Relaxed crystal structures

CuPd2Ir3O6 (P-3m1), relaxed in r2SCAN:
{"group": "P-3m1", "cell": {"a": 3.152, "c": 17.39}, "sites": [["Cu", "1a", 0, 0, 0], ["Pd", "2d", "1/3", "2/3", 0.6695], ["Ir", "1b", 0, 0, 0.5], ["Ir", "2d", "1/3", "2/3", 0.1614], ["O", "2c", 0, 0, 0.1056], ["O", "2d", "1/3", "2/3", 0.7853], ["O", "2d", "1/3", "2/3", 0.5537]]}

RhIr3O8 (Cmmm), relaxed in r2SCAN:
{"group": "Cmmm", "cell": {"a": 6.365, "b": 6.333, "c": 6.285}, "sites": [["Rh", "2a", 0, 0, 0], ["Ir", "2d", 0, 0, 0.5], ["Ir", "4l", 0, 0.5, 0.2491], ["O", "4g", 0.3105, 0, 0], ["O", "4h", 0.3081, 0, 0.5], ["O", "8n", 0, 0.1935, 0.2513]]}
